Relaxed structures from a DFT study of NH3 adsorbed on Rh(111) precovered with 1.3 (Cp) per nm²

They can include metastable forms and reference structures, such as a clean host or a free molecule. Learned potentials proposed many of the starting structures, and made any amorphous part.

A slab (C10H13NRh100), relaxed in rev-vdW-DF2 with the first 50 atoms held:
124
Lattice="13.4753 0 0 -6.7377 11.67 0 0 0 22.5" pbc="T T F"
Rh 0 1.556 6
Rh 2.695 1.556 6
Rh 5.39 1.556 6
Rh 8.085 1.556 6
Rh 10.78 1.556 6
Rh -1.347 3.89 6
Rh 1.348 3.89 6
Rh 4.043 3.89 6
Rh 6.738 3.89 6
Rh 9.433 3.89 6
Rh -2.695 6.224 6
Rh 0 6.224 6
Rh 2.695 6.224 6
Rh 5.39 6.224 6
Rh 8.085 6.224 6
Rh -4.043 8.558 6
Rh -1.347 8.558 6
Rh 1.348 8.558 6
Rh 4.043 8.558 6
Rh 6.738 8.558 6
Rh -5.39 10.892 6
Rh -2.695 10.892 6
Rh 0 10.892 6
Rh 2.695 10.892 6
Rh 5.39 10.892 6
Rh 1.348 0.778 8.2
Rh 4.043 0.778 8.2
Rh 6.738 0.778 8.2
Rh 9.433 0.778 8.2
Rh 12.128 0.778 8.2
Rh 0 3.112 8.2
Rh 2.695 3.112 8.2
Rh 5.39 3.112 8.2
Rh 8.085 3.112 8.2
Rh 10.78 3.112 8.2
Rh -1.347 5.446 8.2
Rh 1.348 5.446 8.2
Rh 4.043 5.446 8.2
Rh 6.738 5.446 8.2
Rh 9.433 5.446 8.2
Rh -2.695 7.78 8.2
Rh 0 7.78 8.2
Rh 2.695 7.78 8.2
Rh 5.39 7.78 8.2
Rh 8.085 7.78 8.2
Rh -4.043 10.114 8.2
Rh -1.347 10.114 8.2
Rh 1.348 10.114 8.2
Rh 4.043 10.114 8.2
Rh 6.738 10.114 8.2
Rh 5.39 0.013 10.375
Rh 8.084 0.016 10.373
Rh 10.777 0.001 10.351
Rh 1.352 2.334 10.356
Rh 4.06 2.326 10.378
Rh 6.741 2.335 10.377
Rh 9.418 2.338 10.382
Rh 12.123 2.336 10.356
Rh -0.003 4.669 10.352
Rh 2.707 4.665 10.359
Rh 5.404 4.662 10.364
Rh 8.082 4.67 10.386
Rh 10.769 4.678 10.382
Rh -1.365 6.995 10.373
Rh 1.347 7.001 10.352
Rh 4.051 7.007 10.381
Rh 6.75 6.994 10.366
Rh 9.433 6.998 10.377
Rh -5.377 9.324 10.377
Rh -2.706 9.331 10.375
Rh -0.008 9.343 10.362
Rh 2.704 9.335 10.372
Rh 5.392 9.326 10.38
Rh -4.038 11.667 10.351
Rh 6.739 11.663 10.354
Rh 10.801 1.542 12.526
Rh 0.001 1.557 12.529
Rh 2.677 1.552 12.523
Rh -1.323 3.879 12.523
Rh 1.345 3.887 12.524
Rh 4.012 3.904 12.513
Rh 9.465 3.872 12.507
Rh 0.02 6.213 12.519
Rh 2.681 6.214 12.524
Rh 5.388 6.218 12.519
Rh 1.339 8.549 12.519
Rh -1.317 8.573 12.509
Rh 6.723 8.576 12.508
Rh -5.393 10.912 12.524
Rh -2.715 10.905 12.519
Rh 0.003 10.859 12.51
Rh 2.709 10.892 12.514
Rh 5.397 10.91 12.52
Rh 6.724 3.9 12.608
Rh 8.072 6.231 12.612
Rh 4.039 8.558 12.631
Rh 5.367 1.545 12.695
Rh 8.102 1.546 12.7
Rh -2.675 6.211 12.694
Rh -4.041 8.584 12.697
C 6.721 3.312 14.643
C 8.592 6.534 14.645
C 5.984 1.056 14.726
C 7.462 1.056 14.727
C 5.542 2.422 14.701
C 7.903 2.424 14.701
C 9.949 5.944 14.699
C -2.554 7.002 14.722
C 8.786 7.998 14.703
C -3.282 8.287 14.723
N 4.02 8.562 14.773
H 5.401 0.224 15.124
H 8.045 0.226 15.127
H 4.572 2.76 15.069
H 8.87 2.755 15.084
H 10.139 4.939 15.08
H -1.542 6.903 15.117
H 4.654 7.837 15.123
H 3.069 8.366 15.103
H 8.019 8.678 15.08
H -2.845 9.205 15.117
H 4.321 9.478 15.119
H 6.71 4.248 15.211
H 7.778 6.079 15.219

A slab (C10H13NRh100), relaxed in rev-vdW-DF2 with the first 50 atoms held:
124
Lattice="13.4753 0 0 -6.7377 11.67 0 0 0 22.5" pbc="T T F"
Rh 0 1.556 6
Rh 2.695 1.556 6
Rh 5.39 1.556 6
Rh 8.085 1.556 6
Rh 10.78 1.556 6
Rh -1.347 3.89 6
Rh 1.348 3.89 6
Rh 4.043 3.89 6
Rh 6.738 3.89 6
Rh 9.433 3.89 6
Rh -2.695 6.224 6
Rh 0 6.224 6
Rh 2.695 6.224 6
Rh 5.39 6.224 6
Rh 8.085 6.224 6
Rh -4.043 8.558 6
Rh -1.347 8.558 6
Rh 1.348 8.558 6
Rh 4.043 8.558 6
Rh 6.738 8.558 6
Rh -5.39 10.892 6
Rh -2.695 10.892 6
Rh 0 10.892 6
Rh 2.695 10.892 6
Rh 5.39 10.892 6
Rh 1.348 0.778 8.2
Rh 4.043 0.778 8.2
Rh 6.738 0.778 8.2
Rh 9.433 0.778 8.2
Rh 12.128 0.778 8.2
Rh 0 3.112 8.2
Rh 2.695 3.112 8.2
Rh 5.39 3.112 8.2
Rh 8.085 3.112 8.2
Rh 10.78 3.112 8.2
Rh -1.347 5.446 8.2
Rh 1.348 5.446 8.2
Rh 4.043 5.446 8.2
Rh 6.738 5.446 8.2
Rh 9.433 5.446 8.2
Rh -2.695 7.78 8.2
Rh 0 7.78 8.2
Rh 2.695 7.78 8.2
Rh 5.39 7.78 8.2
Rh 8.085 7.78 8.2
Rh -4.043 10.114 8.2
Rh -1.347 10.114 8.2
Rh 1.348 10.114 8.2
Rh 4.043 10.114 8.2
Rh 6.738 10.114 8.2
Rh 0.003 0.018 10.376
Rh 2.693 0.016 10.376
Rh 5.389 0.004 10.352
Rh 8.086 0.01 10.356
Rh 10.783 0.004 10.351
Rh -1.335 2.329 10.375
Rh 1.349 2.334 10.377
Rh 4.032 2.33 10.377
Rh 6.737 2.345 10.369
Rh 9.437 2.351 10.381
Rh 0.007 4.659 10.365
Rh 2.689 4.661 10.368
Rh 5.393 4.659 10.369
Rh 8.088 4.666 10.376
Rh 10.775 4.658 10.38
Rh -1.354 6.992 10.361
Rh 1.348 7.006 10.372
Rh 4.048 6.993 10.361
Rh 6.752 6.992 10.374
Rh 9.419 6.991 10.374
Rh -5.389 9.344 10.358
Rh -2.696 9.336 10.355
Rh 0.008 9.331 10.371
Rh 2.69 9.331 10.373
Rh 5.393 9.337 10.354
Rh 5.397 1.539 12.523
Rh 8.084 1.519 12.519
Rh 10.779 1.533 12.521
Rh -1.356 3.895 12.507
Rh 4.062 3.903 12.513
Rh -2.667 6.247 12.512
Rh -0.003 6.224 12.521
Rh 2.7 6.227 12.521
Rh 5.365 6.245 12.516
Rh -4.039 8.577 12.523
Rh -1.358 8.56 12.522
Rh 4.054 8.56 12.521
Rh 6.736 8.572 12.523
Rh -5.391 10.859 12.511
Rh -2.676 10.88 12.521
Rh -0.003 10.899 12.519
Rh 2.699 10.897 12.522
Rh 5.371 10.878 12.526
Rh 1.349 3.912 12.613
Rh 6.724 3.878 12.607
Rh 1.348 8.562 12.624
Rh -0.015 1.545 12.698
Rh 2.714 1.548 12.694
Rh 9.44 3.877 12.697
Rh 8.08 6.244 12.694
C 1.351 3.32 14.645
C 7.222 4.163 14.642
C 0.614 1.063 14.728
C 2.092 1.065 14.727
C 0.172 2.43 14.703
C 2.532 2.432 14.7
C 8.586 3.595 14.702
C 9.54 4.669 14.73
C 7.39 5.63 14.699
C 8.792 5.943 14.729
N 1.348 8.58 14.767
H 0.032 0.23 15.125
H 2.677 0.233 15.122
H 8.782 2.588 15.073
H -0.796 2.765 15.079
H 3.5 2.771 15.071
H 10.552 4.592 15.129
H 6.605 6.296 15.063
H 9.212 6.868 15.127
H 0.554 8.034 15.114
H 2.223 8.174 15.112
H 1.268 9.547 15.097
H 6.405 3.682 15.191
H 1.352 4.266 15.198

A slab (C10H13NRh100), relaxed in rev-vdW-DF2 with the first 50 atoms held:
124
Lattice="13.4753 0 0 -6.7377 11.67 0 0 0 22.5" pbc="T T F"
Rh 0 1.556 6
Rh 2.695 1.556 6
Rh 5.39 1.556 6
Rh 8.085 1.556 6
Rh 10.78 1.556 6
Rh -1.347 3.89 6
Rh 1.348 3.89 6
Rh 4.043 3.89 6
Rh 6.738 3.89 6
Rh 9.433 3.89 6
Rh -2.695 6.224 6
Rh 0 6.224 6
Rh 2.695 6.224 6
Rh 5.39 6.224 6
Rh 8.085 6.224 6
Rh -4.043 8.558 6
Rh -1.347 8.558 6
Rh 1.348 8.558 6
Rh 4.043 8.558 6
Rh 6.738 8.558 6
Rh -5.39 10.892 6
Rh -2.695 10.892 6
Rh 0 10.892 6
Rh 2.695 10.892 6
Rh 5.39 10.892 6
Rh 1.348 0.778 8.2
Rh 4.043 0.778 8.2
Rh 6.738 0.778 8.2
Rh 9.433 0.778 8.2
Rh 12.128 0.778 8.2
Rh 0 3.112 8.2
Rh 2.695 3.112 8.2
Rh 5.39 3.112 8.2
Rh 8.085 3.112 8.2
Rh 10.78 3.112 8.2
Rh -1.347 5.446 8.2
Rh 1.348 5.446 8.2
Rh 4.043 5.446 8.2
Rh 6.738 5.446 8.2
Rh 9.433 5.446 8.2
Rh -2.695 7.78 8.2
Rh 0 7.78 8.2
Rh 2.695 7.78 8.2
Rh 5.39 7.78 8.2
Rh 8.085 7.78 8.2
Rh -4.043 10.114 8.2
Rh -1.347 10.114 8.2
Rh 1.348 10.114 8.2
Rh 4.043 10.114 8.2
Rh 6.738 10.114 8.2
Rh 2.712 0.004 10.382
Rh -1.343 2.337 10.351
Rh 1.352 2.346 10.374
Rh 4.038 2.346 10.373
Rh 6.73 2.332 10.354
Rh 9.432 2.335 10.352
Rh -2.69 4.68 10.36
Rh 0.016 4.663 10.377
Rh 2.697 4.67 10.377
Rh 5.373 4.663 10.378
Rh 8.083 4.672 10.356
Rh -4.039 7.013 10.366
Rh -1.339 7.014 10.383
Rh 1.355 6.994 10.367
Rh 4.034 7.002 10.396
Rh 6.73 7 10.355
Rh -5.379 9.333 10.361
Rh -2.692 9.336 10.374
Rh -0.01 9.325 10.38
Rh 2.699 9.323 10.374
Rh 5.386 9.329 10.374
Rh -6.725 11.668 10.355
Rh -1.363 11.664 10.378
Rh 1.337 11.66 10.358
Rh 4.043 11.666 10.35
Rh -0.027 1.548 12.52
Rh 2.692 1.54 12.508
Rh 5.413 1.567 12.517
Rh 8.094 1.559 12.523
Rh 10.774 1.556 12.525
Rh -1.366 3.871 12.523
Rh 6.758 3.883 12.525
Rh 9.43 3.885 12.527
Rh -2.703 6.186 12.516
Rh -0.015 6.227 12.512
Rh 5.43 6.232 12.511
Rh 8.085 6.215 12.528
Rh 1.352 8.56 12.517
Rh 6.748 8.555 12.517
Rh -5.421 10.907 12.514
Rh 0.031 10.915 12.512
Rh 2.695 10.913 12.518
Rh 5.396 10.915 12.515
Rh 2.685 6.234 12.618
Rh -4.061 8.547 12.602
Rh 4.052 8.58 12.628
Rh 1.322 3.875 12.695
Rh 4.066 3.889 12.699
Rh -1.339 8.546 12.698
Rh -2.698 10.908 12.7
C 2.659 5.619 14.646
C -3.573 8.83 14.64
C 1.957 3.349 14.719
C 3.434 3.372 14.723
C 1.493 4.709 14.7
C 3.856 4.746 14.704
C -2.216 8.25 14.7
C -1.251 9.314 14.732
C -3.393 10.295 14.701
C -1.988 10.596 14.733
N 4.132 8.721 14.77
H 4.682 9.551 15.015
H 1.383 2.507 15.108
H 4.03 2.551 15.124
H 0.521 5.029 15.082
H 4.82 5.088 15.085
H -2.031 7.239 15.067
H -0.241 9.226 15.135
H -4.175 10.963 15.068
H -1.555 11.512 15.137
H 2.624 6.536 15.245
H 4.581 7.894 15.174
H -4.397 8.353 15.182
H 3.187 8.828 15.151

A slab (C10H13NRh100), relaxed in rev-vdW-DF2 with the first 50 atoms held:
124
Lattice="13.4753 0 0 -6.7377 11.67 0 0 0 22.5" pbc="T T F"
Rh 0 1.556 6
Rh 2.695 1.556 6
Rh 5.39 1.556 6
Rh 8.085 1.556 6
Rh 10.78 1.556 6
Rh -1.347 3.89 6
Rh 1.348 3.89 6
Rh 4.043 3.89 6
Rh 6.738 3.89 6
Rh 9.433 3.89 6
Rh -2.695 6.224 6
Rh 0 6.224 6
Rh 2.695 6.224 6
Rh 5.39 6.224 6
Rh 8.085 6.224 6
Rh -4.043 8.558 6
Rh -1.347 8.558 6
Rh 1.348 8.558 6
Rh 4.043 8.558 6
Rh 6.738 8.558 6
Rh -5.39 10.892 6
Rh -2.695 10.892 6
Rh 0 10.892 6
Rh 2.695 10.892 6
Rh 5.39 10.892 6
Rh 1.348 0.778 8.2
Rh 4.043 0.778 8.2
Rh 6.738 0.778 8.2
Rh 9.433 0.778 8.2
Rh 12.128 0.778 8.2
Rh 0 3.112 8.2
Rh 2.695 3.112 8.2
Rh 5.39 3.112 8.2
Rh 8.085 3.112 8.2
Rh 10.78 3.112 8.2
Rh -1.347 5.446 8.2
Rh 1.348 5.446 8.2
Rh 4.043 5.446 8.2
Rh 6.738 5.446 8.2
Rh 9.433 5.446 8.2
Rh -2.695 7.78 8.2
Rh 0 7.78 8.2
Rh 2.695 7.78 8.2
Rh 5.39 7.78 8.2
Rh 8.085 7.78 8.2
Rh -4.043 10.114 8.2
Rh -1.347 10.114 8.2
Rh 1.348 10.114 8.2
Rh 4.043 10.114 8.2
Rh 6.738 10.114 8.2
Rh 0.001 0 10.376
Rh 5.389 0 10.355
Rh 8.091 0.009 10.36
Rh -1.337 2.326 10.375
Rh 1.334 2.323 10.377
Rh 4.037 2.329 10.359
Rh 6.742 2.346 10.366
Rh 9.441 2.344 10.383
Rh -0.003 4.663 10.351
Rh 2.696 4.665 10.356
Rh 5.403 4.666 10.365
Rh 8.088 4.668 10.376
Rh 10.767 4.658 10.378
Rh -1.357 6.996 10.357
Rh 1.349 7.01 10.373
Rh 4.053 7.002 10.361
Rh 6.753 7.004 10.379
Rh 9.417 6.995 10.378
Rh -5.392 9.348 10.377
Rh -2.7 9.334 10.352
Rh 0.009 9.332 10.371
Rh 2.693 9.335 10.373
Rh 5.394 9.345 10.367
Rh -4.058 11.665 10.377
Rh 4.054 11.667 10.365
Rh 5.385 1.549 12.526
Rh 8.081 1.521 12.517
Rh 2.726 1.577 12.51
Rh 10.769 1.561 12.51
Rh -1.327 3.903 12.518
Rh 1.351 3.915 12.525
Rh 4.037 3.89 12.524
Rh -2.663 6.245 12.514
Rh -0.004 6.218 12.521
Rh 2.701 6.214 12.521
Rh 5.361 6.237 12.516
Rh 6.737 8.544 12.512
Rh -4.023 8.572 12.521
Rh -1.353 8.559 12.519
Rh 4.043 8.555 12.521
Rh -2.674 10.884 12.521
Rh -0.006 10.902 12.522
Rh 2.695 10.893 12.522
Rh 6.719 3.879 12.601
Rh 1.345 8.557 12.624
Rh 5.374 10.881 12.614
Rh 0.003 1.578 12.697
Rh 9.442 3.88 12.696
Rh 8.084 6.238 12.7
Rh -5.373 10.884 12.697
C 7.209 4.157 14.641
C 5.885 11.177 14.646
C 1.47 0 14.73
C 12.8 0.974 14.703
C 0.729 1.278 14.73
C 8.568 3.58 14.7
C 9.531 4.647 14.732
C 7.386 5.622 14.701
C 8.791 5.926 14.733
C 7.246 10.602 14.704
N 1.333 8.546 14.767
H 12.021 1.642 15.074
H 1.157 2.2 15.126
H 8.757 2.569 15.064
H 10.543 4.56 15.132
H 6.603 6.289 15.067
H 9.22 6.845 15.136
H 0.56 7.961 15.097
H 2.219 8.167 15.112
H 1.208 9.502 15.114
H 7.439 9.595 15.077
H -4.255 11.583 15.125
H 6.384 3.679 15.18
H 5.066 10.703 15.199
